Relaxed structures from a DFT study of an O vacancy near the interface of amorphous Al2O3 on amorphous InGaZn4O7

They can include metastable forms and reference structures, such as a clean host or a free molecule. Learned potentials proposed many of the starting structures, and made any amorphous part.

A periodic cell (Al52Ga11In11O154Zn44), relaxed in r2SCAN:
272
Lattice="11 0 0 0 11 0 0 0 25.5228" pbc="T T T"
Al 3.651 1.375 0.044
O 8.626 7.74 0.024
Zn 3.56 4.4 0.107
O 5.532 4.001 0.154
Zn 0.59 1.369 0.311
Al 10.69 4.585 0.343
Zn 5.066 8.532 0.297
Zn 2.165 7.013 0.428
O 7.27 9.808 0.442
Ga 6.677 0.504 0.535
In 7.566 5.795 0.669
Zn 10.484 7.861 0.66
O 3.228 8.832 0.778
O 2.992 5.641 1.431
O 6.021 7.234 1.374
Zn 8.631 2.306 1.536
O 3.959 1.919 1.683
O 10.428 1.554 1.857
O 6.861 1.37 2.133
O 7.742 3.991 2.067
O 10.876 4.48 2.116
O 0.908 7.588 2.103
In 7.777 8.482 2.057
In 5.698 3.219 2.319
Zn 4.483 6.537 2.398
O 8.691 6.591 2.42
Zn 1.385 5.66 2.64
Zn 2.405 8.921 2.702
O 1.72 10.713 2.849
Zn 10.781 10.885 2.836
O 9.584 9.336 2.934
Ga 3.065 0.982 3.054
Zn 0.338 2.784 3.201
O 4.871 4.901 3.339
In 8.951 4.855 3.626
Zn 10.568 7.728 3.605
O 3.825 7.919 3.635
O 6.983 9.593 3.604
O 2.171 2.447 3.804
O 4.427 10.991 3.79
Zn 6.336 0.631 3.865
O 5.476 2.513 4.417
Zn 5.288 8.998 4.447
O 1.96 5.486 4.492
Ga 8.669 10.015 4.595
O 10.177 3.366 4.702
In 3.424 3.856 4.735
O 10.305 0.161 4.79
Zn 5.742 5.807 4.842
O 0.994 8.429 4.863
O 9.965 6.35 4.99
Zn 2.648 7.297 5.116
O 7.69 0.439 5.345
O 7.574 5.067 5.262
Zn 0.987 10.351 5.396
O 6.376 7.448 5.564
Zn 4.355 0.636 5.656
In 0.364 4.824 5.787
O 8.954 8.674 5.831
Zn 9.452 1.627 5.868
Ga 8.152 6.894 5.907
O 4.692 4.71 6.115
O 2.508 0.312 6.162
In 6.485 3.297 6.181
O 5.04 9.813 6.214
In 10.796 7.976 6.627
O 1.917 3.611 6.666
O 3.319 7.744 6.864
Zn 6.664 10.823 6.906
Zn 1.553 1.702 6.995
O 5.457 1.496 7.064
O 8.228 2.494 7.131
Zn 5.407 8.173 7.238
Zn 2.977 9.66 7.332
O 0.845 9.572 7.418
O 0.617 6.205 7.459
O 10.747 1.509 7.576
O 8.747 6.873 7.734
Zn 4.706 5.145 7.994
O 6.27 4.051 8.241
Zn 2.384 6.84 8.255
O 6.775 9.62 8.415
Zn 9.722 2.906 8.494
Ga 2.013 3.869 8.525
Zn 4.254 1.221 8.552
O 5.618 6.783 8.553
Zn 0.076 10.873 8.618
Zn 7.003 2.327 8.748
Zn 7.324 5.64 8.831
Zn 10.273 5.74 8.924
O 3.892 10.335 8.942
O 2.616 2.168 8.955
In 8.373 8.506 9.119
O 3.149 5.15 9.174
O 8.82 4.492 9.348
O 0.431 4.022 9.421
O 9.553 10.137 9.696
O 5.698 1.404 9.934
O 2.378 7.746 9.909
Zn 5.708 10.237 10.04
O 8.586 2.045 10.053
O 10.447 7.144 10.274
O 1.179 10.977 10.259
O 7.538 7.1 10.432
Zn 5.543 7.311 10.401
In 2.863 9.64 10.675
Ga 8.572 0.373 10.788
In 2.143 1.72 10.981
Ga 8.441 3.681 11.067
Ga 1.079 7.282 11.082
Zn 3.477 5.135 11.183
Zn 0.424 4.412 11.35
O 4.769 8.864 11.273
O 7.174 10.382 11.329
Ga 5.441 2.464 11.382
O 6.626 3.893 11.364
Zn 10.812 10.005 11.387
O 3.762 3.225 11.685
Zn 8.986 6.929 11.711
O 9.62 4.925 11.843
O 3.438 0.331 11.863
O 4.935 6.147 11.95
O 1.702 5.783 12.082
O 1.162 8.82 12.109
O 9.755 0.394 12.198
O 0.729 2.678 12.181
Zn 6.465 5.299 12.742
O 9.331 8.592 12.71
O 8.453 2.633 12.893
Zn 4.688 7.834 12.961
Zn 7.714 9.59 12.979
O 5.641 1.585 13.122
Ga 10.181 1.959 13.114
Al 4.109 0.55 13.443
O 7.989 6.169 13.618
Zn 10.951 8.54 13.691
Zn 9.649 5.212 13.772
Zn 4.239 3.328 13.85
O 2.981 7.526 13.908
Al 1.969 6.073 13.993
Ga 7.078 2.424 14.08
Zn 1.57 2.671 14.134
O 6.29 8.268 14.121
O 6.122 4.055 14.319
O 2.666 4.446 14.279
O 0.198 6.624 14.272
O 0.259 1.179 14.356
O 3.221 1.694 14.354
O 10.498 3.66 14.404
O 4.162 9.978 14.355
O 7.157 10.591 14.597
Al 7.563 7.274 14.925
Al 2.807 8.905 14.959
O 1.117 9.486 15.03
Al 5.742 9.704 15.218
Al 0.327 0 15.56
O 7.739 1.88 15.759
O 9.052 7.812 15.796
O 9.652 10.453 15.915
Al 8.045 0.18 15.955
Al 5.841 4.721 16.036
O 4.338 5.704 16.012
Al 10.707 3.726 16.112
Al 2.962 4.405 16.144
O 1.811 6.062 16.083
Al 0.137 6.654 16.083
O 4.55 3.256 16.189
O 6.895 6.309 16.248
O 1.45 3.255 16.279
O 5.286 0.137 16.545
O 10.031 5.372 16.563
O 3.143 8.434 16.62
O 6.312 8.866 16.688
Al 9.647 9.004 16.884
O 7.305 4.091 17.022
O 0.805 0.547 17.086
Al 4.777 1.762 17.076
O 9.793 2.834 17.258
Al 8.426 5.371 17.437
Al 3.456 6.473 17.388
O 0.127 7.999 17.419
Al 1.571 1.994 17.532
Al 7.91 2.474 17.528
O 7.695 10.986 17.729
Al 6.395 7.451 17.785
O 3.229 1.491 17.942
O 3.047 4.714 17.943
Al 1.908 8.632 17.857
Al 6.023 10.217 17.942
O 6.119 2.245 18.216
O 5.001 6.556 18.42
O 7.807 6.641 18.537
O 9.473 9.431 18.611
O 2.426 7.199 18.661
O 1.057 2.929 18.938
O 2.06 10.026 18.863
O 8.764 1.855 19.123
Al 10.145 3.084 19.099
O 9.155 4.617 19.06
O 5.998 8.817 19.081
O 4.989 0.053 19.321
Al 8.923 0.083 19.259
Al 3.224 0.303 19.26
Al 10.255 8.035 19.335
Al 2.475 4.165 19.486
Al 5.715 3.086 19.691
O 6.435 4.689 20.008
O 3.926 3.102 20.104
O 1.106 5.311 20.075
Al 8.146 5.648 20.095
Al 5.163 5.921 20.057
O 0.694 8.332 20.215
Al 2.091 6.932 20.374
O 9.251 7.199 20.435
O 10.523 0.141 20.461
Al 1.077 10.08 20.507
O 3.548 5.587 20.635
Al 5.054 8.648 20.574
O 7.759 10.745 20.61
Al 6.048 0.316 20.772
O 2.365 0.373 20.813
O 10.509 3.039 20.933
O 3.323 8.355 20.988
O 5.907 2.033 21.108
O 5.847 7.138 21.16
Al 0.556 4.362 21.431
Al 10.713 1.478 21.725
O 5.356 9.983 21.686
Al 4.265 2.635 21.845
O 8.428 5.505 21.926
O 2.168 3.763 22.039
O 1.867 6.642 22.159
Al 9.045 7.175 22.162
Al 8.341 10.773 22.272
O 0.953 9.991 22.407
Al 3.285 5.35 22.532
Al 2.352 0.31 22.615
O 9.18 1.323 22.594
O 3.973 1.136 22.738
O 4.713 4.114 22.77
O 7.681 7.988 22.844
Al 2.979 8.094 22.775
O 1.064 1.603 22.926
O 10.759 4.86 22.939
Al 6.002 7.254 23.038
O 6.862 0.383 23.115
O 10.475 7.545 23.102
O 4.228 6.862 23.174
Al 8.933 4.582 23.335
O 7.481 3.461 23.371
Al 5.091 10.577 23.413
O 3.292 9.842 23.499
O 9.139 9.844 23.515
Al 10.821 9.234 23.57
Al 7.843 1.797 23.659
Al 0.823 6.354 23.654
Al 1.683 3.264 23.791
Al 5.999 4.308 23.994
O 2.273 5.1 24.086
O 6.61 5.937 24.114
O 5.834 8.87 24.073
O 1.878 7.922 24.213
Al 7.793 8.89 24.45
O 3.107 2.764 24.708
O 5.066 0.398 25.105
O 0.441 3.176 25.1
O 9.081 4.708 25.097
Al 2.152 9.6 25.085
O 0.31 9.542 25.243
O 8.035 1.554 25.335
O 2.192 0.374 25.396
O 0.302 6.175 25.387

A periodic cell (Al52Ga11In11O154Zn44, charge +2), relaxed in r2SCAN:
272
Lattice="11 0 0 0 11 0 0 0 25.5228" pbc="T T T"
Al 3.64 1.371 0.062
O 5.566 3.957 0.128
Zn 3.592 4.411 0.07
O 8.595 7.754 0.141
Zn 0.563 1.332 0.279
Al 10.639 4.565 0.327
Zn 2.17 6.972 0.435
Zn 5.078 8.617 0.39
Ga 6.668 0.527 0.488
O 7.117 9.779 0.531
Zn 10.495 7.855 0.64
In 7.557 5.782 0.657
O 3.215 8.822 0.833
Zn 8.634 2.275 1.427
O 2.993 5.603 1.435
O 6.012 7.189 1.372
O 3.987 1.89 1.709
O 10.418 1.528 1.852
O 7.784 3.958 2.041
O 6.898 1.356 2.106
O 10.843 4.446 2.114
O 0.891 7.555 2.126
In 7.761 8.438 2.099
In 5.732 3.193 2.287
Zn 4.473 6.514 2.386
O 8.658 6.554 2.491
Zn 1.361 5.631 2.608
Zn 2.386 8.889 2.711
Zn 10.771 10.857 2.82
O 9.578 9.32 2.924
O 1.71 10.683 2.954
Ga 3.073 0.951 3.058
Zn 0.339 2.751 3.18
O 4.893 4.873 3.311
In 8.962 4.809 3.627
Zn 10.534 7.698 3.615
O 3.826 7.887 3.638
O 6.97 9.573 3.617
Zn 6.329 0.617 3.847
O 2.178 2.431 3.793
O 4.426 10.976 3.817
O 5.521 2.509 4.377
O 1.98 5.442 4.453
Zn 5.302 8.937 4.455
Ga 8.661 9.999 4.577
O 10.214 3.346 4.703
In 3.454 3.823 4.679
O 10.299 0.138 4.784
Zn 5.758 5.745 4.833
O 0.971 8.367 4.878
O 9.995 6.27 4.998
Zn 2.642 7.269 5.103
O 7.689 0.417 5.338
O 7.591 5.016 5.266
Zn 0.977 10.295 5.362
O 6.375 7.382 5.562
Zn 4.327 0.511 5.697
O 8.971 8.597 5.726
In 0.404 4.793 5.751
Zn 9.457 1.563 5.9
Ga 8.146 6.85 5.903
O 4.678 4.655 6.094
O 2.478 0.232 6.186
In 6.483 3.232 6.178
O 5.098 9.752 6.208
In 10.762 7.908 6.64
O 1.882 3.569 6.653
O 3.303 7.721 6.846
Zn 6.681 10.794 6.912
O 5.433 1.451 7.028
Zn 1.575 1.647 7.032
O 8.232 2.451 7.13
Zn 5.402 8.15 7.255
O 0.623 6.132 7.428
O 0.782 9.516 7.42
Zn 2.881 9.592 7.406
O 10.75 1.479 7.57
O 8.813 6.907 7.71
Zn 4.718 5.104 7.98
O 6.283 4.02 8.209
Zn 2.396 6.776 8.227
O 6.806 9.598 8.423
Zn 9.741 2.854 8.525
Ga 2.014 3.831 8.516
O 5.638 6.743 8.531
Zn 4.277 1.175 8.562
Zn 0.076 10.848 8.632
Zn 7.033 2.323 8.773
O 2.614 2.12 8.895
Zn 7.327 5.608 8.856
Zn 10.281 5.702 8.937
O 3.897 10.291 8.924
O 3.156 5.114 9.134
In 8.398 8.496 9.171
O 8.825 4.46 9.322
O 0.432 3.988 9.409
O 9.562 10.139 9.704
O 2.386 7.732 9.842
O 5.724 1.383 9.924
O 8.603 2.028 10.059
Zn 5.737 10.217 10.062
O 10.449 7.15 10.219
O 1.208 10.968 10.238
O 7.556 7.056 10.416
Zn 5.549 7.275 10.385
In 2.885 9.604 10.686
Ga 8.595 0.368 10.831
In 2.178 1.696 10.97
Ga 1.093 7.26 11.025
Ga 8.452 3.67 11.08
Zn 3.49 5.109 11.2
O 6.632 3.902 11.338
O 4.802 8.835 11.251
O 7.21 10.346 11.345
Ga 5.439 2.472 11.362
Zn 0.431 4.383 11.362
Zn 10.841 10.01 11.396
O 3.74 3.19 11.562
Zn 9.008 6.927 11.716
O 3.497 0.309 11.825
O 9.627 4.939 11.82
O 4.962 6.13 11.928
O 1.713 5.764 12.024
O 1.203 8.799 12.029
O 9.803 0.402 12.212
O 0.758 2.653 12.167
O 9.385 8.598 12.668
O 8.475 2.626 12.842
Zn 6.494 5.31 12.751
Zn 4.759 7.822 12.97
Zn 7.75 9.56 13.015
O 5.649 1.631 13.11
Ga 10.207 1.981 13.134
Al 4.147 0.515 13.42
O 8.009 6.194 13.648
Zn 0.019 8.54 13.652
Zn 9.68 5.263 13.768
O 3.026 7.494 13.849
Zn 4.314 3.266 13.965
Al 2.004 6.052 13.973
Ga 7.118 2.451 14.054
Zn 1.612 2.658 14.119
O 2.731 4.421 14.216
O 0.232 6.631 14.22
O 6.332 8.251 14.169
O 3.234 1.639 14.331
O 6.199 4.089 14.33
O 4.237 9.946 14.316
O 0.234 1.244 14.432
O 10.5 3.694 14.373
O 7.178 10.596 14.592
O 1.246 9.565 14.808
Al 2.873 8.877 14.906
Al 7.612 7.286 14.992
Al 5.779 9.703 15.26
Al 0.382 10.943 15.507
O 7.769 1.9 15.709
Al 8.125 0.193 15.907
O 9.099 7.785 15.857
O 9.702 10.417 15.893
O 4.403 5.705 16.016
O 1.844 5.997 15.994
Al 0.191 6.686 16.044
O 4.568 3.255 16.109
Al 10.725 3.732 16.087
Al 2.973 4.426 16.103
Al 5.906 4.742 16.056
O 1.474 3.227 16.232
O 6.979 6.352 16.37
O 5.251 0.122 16.541
O 10.096 5.385 16.583
O 3.219 8.355 16.56
O 6.389 8.899 16.744
Al 9.774 8.977 16.929
Al 4.772 1.767 17.015
O 7.375 4.138 17.034
O 0.959 0.368 17.05
O 0.36 8.18 17.068
O 9.842 2.777 17.219
Al 1.559 1.909 17.434
Al 3.522 6.486 17.38
Al 7.888 2.491 17.485
Al 8.483 5.464 17.458
O 7.659 0.124 17.661
Al 1.963 8.617 17.779
O 3.237 1.54 17.905
O 3.074 4.707 17.908
Al 6.452 7.498 17.883
Al 6.028 10.275 17.967
O 6.064 2.325 18.161
O 5.035 6.571 18.457
O 2.425 7.165 18.647
O 9.443 9.546 18.56
O 7.835 6.645 18.747
O 1.043 2.837 18.855
O 2.432 9.896 18.871
Al 10.148 3.054 19.05
O 8.674 1.975 19.103
O 9.188 4.602 19.061
O 5.976 8.859 19.11
Al 8.753 0.216 19.157
Al 3.313 0.384 19.232
O 5.061 0.159 19.339
Al 2.4 4.023 19.341
Al 5.604 3.038 19.68
O 3.816 3.073 20.089
O 6.347 4.637 20.063
O 1.115 5.151 20.066
Al 8 5.401 20.054
Al 5.125 5.943 20.096
Al 10.296 9.31 20.058
O 0.721 8.333 20.165
O 10.41 0.102 20.314
Al 1.978 6.75 20.311
O 7.654 10.865 20.52
Al 5.055 8.681 20.594
Al 1.907 9.601 20.609
O 3.531 5.631 20.693
O 2.494 0.293 20.832
Al 6.026 0.379 20.893
O 10.536 2.93 20.89
O 3.247 8.455 21.06
O 5.792 2.093 21.16
O 5.785 7.171 21.217
O 9.162 8.924 21.293
Al 0.564 4.231 21.444
Al 10.707 1.334 21.64
O 8.591 5.781 21.718
O 5.259 10.002 21.697
Al 4.127 2.653 21.869
O 2.187 3.68 22.093
O 1.814 6.643 22.146
Al 8.381 10.458 22.14
Al 8.994 7.461 22.221
O 0.995 9.903 22.384
O 9.2 1.094 22.489
Al 3.263 5.335 22.547
Al 2.325 0.307 22.644
O 3.912 1.161 22.816
O 4.681 4.1 22.802
O 1.016 1.541 22.917
O 10.736 4.817 22.907
Al 2.939 8.056 22.859
O 6.844 0.306 23.001
Al 5.937 7.242 23.117
O 7.585 7.951 23.053
O 7.576 3.441 23.215
O 4.181 6.831 23.224
O 10.444 7.522 23.209
Al 8.902 4.712 23.253
Al 5.063 10.561 23.433
Al 7.895 1.699 23.488
Al 10.777 9.256 23.595
O 3.251 9.833 23.552
Al 0.785 6.328 23.662
O 9.081 9.856 23.729
Al 1.641 3.239 23.826
Al 6.045 4.21 23.942
O 6.65 5.841 24.047
O 2.227 5.084 24.087
O 5.725 8.877 24.12
O 1.866 7.877 24.274
Al 7.755 8.918 24.562
O 3.04 2.765 24.784
O 9.05 4.758 25.044
O 5.054 0.418 25.1
O 0.369 3.139 25.1
Al 2.153 9.588 25.122
O 7.985 1.564 25.22
O 0.322 9.544 25.267
O 0.289 6.142 25.415
O 2.188 0.357 25.486

A periodic cell (Al52Ga11In11O154Zn44, charge +2), relaxed in r2SCAN:
272
Lattice="11 0 0 0 11 0 0 0 25.5228" pbc="T T T"
Al 3.66 1.359 0.06
Zn 0.591 1.417 0.196
Zn 3.32 4.376 0.224
Al 10.623 4.634 0.22
O 8.674 7.757 0.184
Zn 5.19 8.619 0.233
O 5.314 4.004 0.358
Zn 2.232 7.032 0.431
O 7.104 9.696 0.435
Ga 6.701 0.452 0.534
Zn 10.577 7.935 0.573
In 7.583 5.783 0.848
O 3.333 8.887 0.78
O 6.02 7.183 1.337
Zn 8.651 2.269 1.55
O 2.92 5.666 1.525
O 3.947 1.876 1.713
O 10.492 1.578 1.831
O 10.812 4.498 2.03
O 6.863 1.348 2.127
O 7.755 3.945 2.117
O 0.897 7.649 2.107
In 7.783 8.495 2.072
In 5.672 3.184 2.354
Zn 4.49 6.531 2.379
Zn 1.266 5.716 2.619
O 8.589 6.59 2.595
Zn 2.466 8.94 2.648
Zn 10.792 10.905 2.808
O 9.58 9.376 2.916
O 1.719 10.691 2.965
Ga 3.058 0.972 3.084
Zn 0.364 2.835 3.139
O 4.876 4.91 3.358
Zn 10.545 7.767 3.625
O 3.837 7.913 3.63
O 6.972 9.601 3.604
In 8.95 4.829 3.686
O 2.178 2.476 3.796
O 4.416 10.994 3.83
Zn 6.316 0.623 3.874
O 5.498 2.515 4.413
O 1.94 5.494 4.454
Zn 5.305 8.964 4.457
Ga 8.667 10.035 4.571
O 10.236 3.391 4.684
In 3.411 3.887 4.713
O 10.302 0.179 4.775
Zn 5.745 5.783 4.868
O 0.957 8.396 4.9
O 9.986 6.309 5.009
Zn 2.634 7.32 5.09
O 7.689 0.438 5.346
O 7.579 5.045 5.311
Zn 0.984 10.327 5.349
O 6.377 7.422 5.574
Zn 4.334 0.558 5.706
O 8.977 8.638 5.722
In 0.393 4.841 5.771
Zn 9.459 1.576 5.914
Ga 8.149 6.896 5.912
O 4.668 4.68 6.121
O 2.48 0.276 6.173
In 6.474 3.263 6.198
O 5.086 9.783 6.209
O 1.881 3.607 6.651
In 10.757 7.953 6.665
O 3.304 7.746 6.843
Zn 6.678 10.813 6.916
O 5.446 1.476 7.049
Zn 1.573 1.68 7.027
O 8.239 2.486 7.128
Zn 5.404 8.182 7.264
O 0.622 6.172 7.444
O 0.799 9.558 7.419
Zn 2.895 9.627 7.388
O 10.753 1.511 7.573
O 8.825 6.957 7.718
Zn 4.718 5.13 8.004
O 6.281 4.042 8.229
Zn 2.397 6.817 8.235
O 6.793 9.608 8.415
Zn 9.745 2.891 8.523
Ga 2.018 3.862 8.517
O 5.643 6.768 8.537
Zn 4.279 1.206 8.575
Zn 0.093 10.88 8.636
Zn 7.035 2.344 8.777
O 2.613 2.148 8.892
Zn 7.329 5.631 8.866
O 3.891 10.322 8.92
Zn 10.285 5.739 8.953
O 3.15 5.147 9.145
In 8.383 8.529 9.193
O 8.83 4.491 9.324
O 0.434 4.017 9.403
O 9.572 10.161 9.684
O 5.733 1.395 9.932
O 2.374 7.763 9.854
O 8.608 2.054 10.055
Zn 5.727 10.237 10.056
O 10.46 7.171 10.248
O 1.203 10.989 10.253
O 7.559 7.07 10.424
Zn 5.554 7.294 10.392
In 2.881 9.633 10.683
Ga 8.601 0.385 10.805
In 2.18 1.72 10.97
Ga 8.462 3.688 11.085
Ga 1.1 7.292 11.058
Zn 3.494 5.121 11.207
O 4.794 8.855 11.24
O 6.641 3.911 11.332
O 7.236 10.324 11.298
Ga 5.45 2.482 11.374
Zn 0.451 4.414 11.355
Zn 10.831 10.011 11.408
O 3.752 3.205 11.563
Zn 9.013 6.937 11.727
O 3.507 0.337 11.816
O 9.647 4.943 11.82
O 4.962 6.144 11.932
O 1.729 5.79 12.042
O 1.218 8.831 12.069
O 9.792 0.423 12.195
O 0.763 2.683 12.153
O 9.42 8.63 12.644
Zn 6.492 5.306 12.744
O 8.487 2.652 12.865
Zn 4.741 7.842 12.955
Zn 7.775 9.576 12.986
O 5.674 1.621 13.11
Ga 10.22 1.991 13.115
Al 4.152 0.549 13.41
O 8.027 6.204 13.593
Zn 0.016 8.57 13.689
Zn 9.691 5.256 13.768
O 3.026 7.536 13.869
Zn 4.324 3.292 13.989
Al 2.025 6.08 13.987
Ga 7.136 2.432 14.079
Zn 1.617 2.696 14.124
O 6.345 8.281 14.09
O 2.744 4.45 14.236
O 0.246 6.65 14.234
O 3.246 1.676 14.321
O 6.201 4.074 14.322
O 4.23 9.98 14.302
O 0.283 1.228 14.366
O 10.537 3.698 14.376
O 7.229 10.596 14.577
Al 7.596 7.29 14.931
Al 2.867 8.924 14.92
O 1.209 9.564 14.932
Al 5.796 9.722 15.194
Al 0.388 0.023 15.549
O 7.803 1.879 15.741
O 9.064 7.853 15.775
Al 8.125 0.175 15.94
O 9.729 10.452 15.931
Al 5.91 4.75 16.043
O 4.402 5.721 16.012
O 1.871 6.048 16.016
Al 10.755 3.756 16.09
Al 2.996 4.453 16.138
Al 0.213 6.675 16.05
O 4.593 3.263 16.151
O 1.501 3.287 16.25
O 6.954 6.326 16.265
O 5.345 0.145 16.491
O 10.093 5.405 16.551
O 3.199 8.45 16.579
O 6.324 8.859 16.664
Al 9.726 8.986 16.891
Al 4.817 1.756 17.035
O 7.362 4.112 17.018
O 0.861 0.577 17.074
O 9.842 2.86 17.232
O 0.258 8.081 17.226
Al 3.539 6.517 17.389
Al 1.615 2.03 17.512
Al 7.97 2.495 17.503
Al 8.501 5.385 17.457
O 7.755 10.957 17.705
Al 6.488 7.474 17.797
Al 1.933 8.652 17.794
O 3.272 1.507 17.903
O 3.104 4.749 17.938
Al 6.072 10.212 17.893
O 6.158 2.242 18.168
O 5.065 6.618 18.427
O 7.912 6.677 18.567
O 2.477 7.246 18.635
O 9.503 9.362 18.644
O 2.071 10.028 18.836
O 1.092 2.967 18.915
O 8.811 1.85 19.081
Al 10.186 3.089 19.081
O 9.173 4.6 19.051
O 6.126 8.848 19.085
O 5.012 0.041 19.236
Al 8.974 0.081 19.227
Al 3.247 0.297 19.2
Al 2.481 4.208 19.478
Al 5.713 3.096 19.619
Al 10.151 8.023 19.56
O 6.425 4.685 19.95
O 1.133 5.391 20.027
Al 5.19 5.941 20.045
O 3.931 3.103 20.089
Al 8.145 5.579 20.132
O 0.694 8.354 20.223
Al 2.133 6.982 20.347
O 10.55 0.178 20.442
Al 1.097 10.115 20.463
Al 6.092 0.317 20.645
O 3.58 5.591 20.615
O 9.311 7.003 20.615
Al 5.155 8.654 20.558
O 7.805 10.764 20.581
O 2.418 0.39 20.77
O 10.533 3.084 20.92
O 5.944 2.021 21.029
O 3.432 8.367 20.967
O 5.953 7.135 21.152
Al 0.474 4.502 21.382
O 5.426 10.029 21.634
Al 10.731 1.534 21.714
Al 4.35 2.582 21.772
O 8.314 5.203 21.912
O 2.042 3.873 22.02
O 1.975 6.735 22.15
Al 8.329 10.816 22.249
Al 9.411 6.702 22.351
O 0.982 10.072 22.386
Al 3.258 5.349 22.491
Al 2.388 0.326 22.561
O 9.205 1.335 22.621
O 4.008 1.149 22.731
O 10.729 5.349 22.722
O 4.58 4.041 22.771
Al 3.117 8.083 22.765
O 1.109 1.622 22.912
Al 6.107 7.113 23.007
O 6.881 0.391 23.139
O 7.935 7.45 23.112
O 4.322 6.793 23.157
O 10.619 7.711 23.164
Al 5.144 10.636 23.344
Al 8.027 4.759 23.546
Al 10.8 9.378 23.521
O 9.046 9.794 23.466
O 3.368 9.856 23.474
O 7.094 3.254 23.617
Al 0.905 6.473 23.631
Al 7.883 1.741 23.737
Al 1.7 3.274 23.724
O 5.989 8.767 23.931
O 2.28 5.117 24.094
O 6.537 5.647 24.105
Al 5.627 4.112 24.176
O 2.042 7.922 24.261
Al 7.854 8.727 24.416
O 3.068 2.757 24.749
O 0.377 3.226 24.976
Al 2.226 9.609 25.05
O 5.093 0.417 25.087
O 8.954 4.761 25.068
O 0.36 9.597 25.188
O 2.206 0.371 25.432
O 8.169 1.399 25.391
O 0.313 6.209 25.362
